Relaxed structures from a DFT study of C on O's site next to C on O's site in SiO2 (P3221)

They can include metastable forms, forms that only their symmetry keeps from distorting, and reference structures, such as a clean host or a free molecule. Many lattices were held, and may come from another functional. Learned potentials proposed many of the starting structures, and made any amorphous part.

A supercell with the defect (2 C, 94 O and 48 Si atoms, charge -1, net moment 1 μB), relaxed in HSE06:
144
Lattice="-12.2981 4.2602 0 -2.4596 -12.7805 0 7.3788 4.2602 10.8321" pbc="T T T"
Si -6.03 -10.499 0.031
Si -8.554 -6.32 0
Si -13.459 -6.225 0.008
Si -8.672 2.183 0.122
O -2.191 -6.204 0.378
O -4.718 -1.646 0.605
O -4.606 -10.258 0.735
O -7.108 -6.053 0.654
O -12.005 -5.956 0.655
O -9.538 -1.74 0.682
O -7.191 2.451 0.698
O -12.081 2.303 0.848
O -2.299 -2.544 0.902
O -4.639 -6.783 1.136
O -7.114 -2.573 1.124
O -12.03 -2.395 1.123
O -4.662 1.827 1.126
O -2.129 -10.994 1.19
O -9.579 -6.794 1.152
O -9.618 1.654 1.321
Si -1.237 -6.426 1.659
Si -3.662 -2.223 1.679
Si -11.021 -6.516 1.813
Si -6.083 -6.534 1.803
Si -8.536 -2.277 1.823
Si -6.105 2.011 1.803
Si -3.564 -10.73 1.864
Si -11.061 1.872 2.027
O -4.227 -3.593 2.292
O -11.596 -7.888 2.43
O -6.598 -7.907 2.464
O -1.64 -7.758 2.471
O -1.381 -5.08 2.52
O -9.099 -3.631 2.475
O -6.549 0.614 2.463
O -1.586 0.661 2.514
O -3.466 -1.128 2.848
O -5.994 -5.402 2.942
O 0.806 -3.713 2.851
O -3.467 -9.583 2.986
O -10.888 -5.446 3.006
O -8.398 -1.161 2.977
O 1.326 -1.138 3.05
O -6.034 3.137 2.958
Si -5.052 -4.228 3.52
Si -7.538 -8.528 3.616
Si -2.552 -8.417 3.633
Si -7.488 -0.004 3.616
Si -2.604 0.015 3.579
Si -10.014 4.27 3.635
Si -9.976 -4.286 3.663
Si -0.508 -4.313 3.668
O -1.352 -2.969 4.088
O -3.598 1.152 4.145
O -5.999 -3.097 4.17
O -8.464 -7.399 4.285
O -3.525 -7.311 4.268
O -8.434 1.131 4.252
O 1.391 1.153 4.33
O -10.933 -3.226 4.369
O -4.034 -4.766 4.629
O -1.599 -9.097 4.75
O -9.021 3.644 4.744
O -8.958 -4.894 4.76
O -6.54 -0.603 4.776
O -1.777 -0.555 4.84
O -4.154 3.616 4.773
C -0.355 -5.391 5.1
Si -3.331 -6.062 5.329
Si -8.456 -6.263 5.433
Si -6.13 -2.042 5.377
Si -1.269 -1.996 5.367
Si -3.64 2.212 5.361
Si -8.548 2.255 5.403
Si 1.333 2.318 5.449
Si 1.039 -6.449 5.588
C -1.592 -5.85 5.782
O -6.961 -6.069 6.005
O 0.226 -1.856 5.959
O -2.186 2.42 6.012
O -9.761 -1.679 6.065
O -7.113 2.499 6.086
O 2.789 2.525 6.112
O -4.737 -1.891 6.159
O -7.268 -2.548 6.385
O 2.697 -2.504 6.516
O -4.648 1.666 6.494
O -4.368 -6.473 6.562
O -2.215 -2.486 6.577
O 0.296 1.865 6.605
O -7.018 6.07 6.603
O 0.457 -7.192 6.938
Si -5.871 -6.442 7.145
Si 1.233 -2.27 7.149
Si -8.669 -2.241 7.114
Si -6.051 2.023 7.199
Si -1.189 2.003 7.209
Si -1.043 -6.632 7.305
Si -3.644 -2.281 7.273
Si 3.816 2.019 7.252
O 3.201 -7.885 7.82
O 3.278 0.619 7.85
O -3.864 4.926 7.807
O -1.901 -7.878 7.883
O 0.749 -3.615 7.878
O -1.647 0.604 7.867
O -6.587 0.706 7.943
O -4.022 -3.641 8.042
O 1.302 -1.071 8.234
O -5.835 3.223 8.246
O 3.869 -5.413 8.276
O -5.983 -5.334 8.323
O -3.584 -1.09 8.361
O -1.245 3.114 8.378
O 3.906 3.069 8.473
O -0.945 -5.569 8.552
Si 2.269 0.001 8.949
Si -4.875 4.326 8.918
Si 2.376 -8.522 9.045
Si -7.575 -0.009 8.994
Si -2.597 -0.007 9.02
Si -0.323 4.256 9.047
Si -5.069 -4.264 9.096
Si -0.099 -4.311 9.06
O 3.652 -3.217 9.578
O 1.368 1.152 9.624
O -5.817 5.465 9.553
O -1.085 -3.213 9.715
O -6 -3.09 9.688
O -3.501 1.136 9.698
O 1.467 -7.412 9.77
O -1.261 5.346 9.772
O 3.144 -0.7 10.105
O -4.028 3.665 10.117
O 5.874 3.662 10.146
O 0.928 -4.837 10.195
O -1.676 -0.689 10.153
O -6.666 -0.617 10.185
O 0.632 3.609 10.174
O -4.296 -4.955 10.331
Si 3.668 -2.086 10.726
Si 6.267 2.228 10.781
Si -3.591 2.29 10.822
Si 1.233 2.257 10.794
